Relaxed point defects in Ca16Sb2Si3Te7 (P1)

Each is one defect in a periodic cell, named by the atoms that it adds and removes. Nearby atoms may have rearranged, and its site needn't be the most stable one. Unless it was free, the lattice is the bulk crystal's, which may come from another functional.

One Te vacancy (Ca48Sb6Si9Te20), relaxed in r2SCAN:
83
Lattice="9.3218 -9.3257 0.0138 18.6336 -9.3216 -9.4926 0.0086 18.6458 9.507" pbc="T T T"
Ca 24.98 -14.602 -7.482
Ca 21.529 -13.413 -7.511
Si 18.606 -4.641 -7.089
Ca 19.33 -7.506 -6.654
Ca 18.012 -11.127 -6.616
Te 20.965 -10.396 -5.934
Te 16.362 -8.301 -5.947
Ca 13.407 -7.514 -5.19
Ca 22.751 -7.536 -5.17
Ca 23.93 -11.093 -5.149
Si 14.004 -4.637 -4.702
Ca 16.891 -5.234 -4.358
Ca 11.107 -4.07 -4.335
Ca 20.418 -4.125 -4.31
Te 17.636 -11.646 -3.463
Te 19.682 -7.029 -3.483
Te 17.657 -2.324 -3.5
Ca 20.458 -0.636 -2.921
Ca 16.835 -8.704 -2.813
Ca 11.159 -0.64 -2.819
Ca 16.844 0.628 -2.815
Si 13.995 -9.341 -2.393
Si 14.005 -0.019 -2.383
Ca 5.269 -2.909 -2.004
Ca 14.574 -2.917 -1.989
Ca 23.913 -2.905 -2.04
Ca 13.395 -6.45 -1.928
Ca 13.386 2.873 -1.919
Te 7.04 -5.733 -1.189
Te 16.367 -5.72 -1.179
Te 11.621 -3.565 -1.176
Te 20.963 -3.57 -1.168
Te 16.356 3.603 -1.193
Ca 10.034 -6.324 -0.323
Ca 8.653 -3.039 -0.268
Ca 17.998 -3.038 -0.309
Ca 10.034 3.008 -0.317
Ca 19.347 3.009 -0.314
Ca 17.978 6.288 -0.316
Sb 18.586 -0.009 0.01
Sb 27.922 -0.009 0.032
Sb 9.307 -0.012 0.07
Ca 3.001 -0.611 0.385
Ca 12.313 -0.617 0.44
Ca 21.622 -0.597 0.363
Ca 6.255 0.659 0.402
Ca 15.555 0.673 0.391
Ca 24.889 0.679 0.402
Te 5.703 -2.331 1.174
Te 14.973 -2.321 1.216
Sb 3.596 2.307 1.192
Sb 12.898 2.315 1.231
Sb 22.228 2.324 1.207
Te 15.014 7.009 1.167
Ca 6.344 4.038 1.992
Ca 15.668 4.047 2.002
Ca 2.894 5.19 1.98
Ca 12.212 5.249 1.99
Si 9.271 4.695 2.385
Si 18.601 4.674 2.401
Ca 19.32 1.818 2.85
Ca 8.948 -1.755 2.95
Ca 10.017 1.88 2.853
Ca 8.633 7.526 2.896
Te 11.611 8.261 3.541
Te 7.027 10.355 3.546
Te 7.07 1.015 3.563
Ca 13.423 1.874 4.343
Ca 4.979 7.628 4.288
Ca 14.552 7.594 4.366
Si 4.672 4.696 4.777
Si 14.01 4.72 4.81
Ca 7.572 4.102 5.134
Ca 7.579 13.423 5.136
Ca 11.104 5.271 5.179
Te 8.318 6.996 6.028
Te 1.059 11.659 5.979
Te 10.371 11.651 5.993
Ca 11.148 8.704 6.67
Ca 7.511 9.936 6.658
Si 4.644 9.314 7.042
Ca 4.067 12.214 7.577
Te 2.316 15.088 8.318
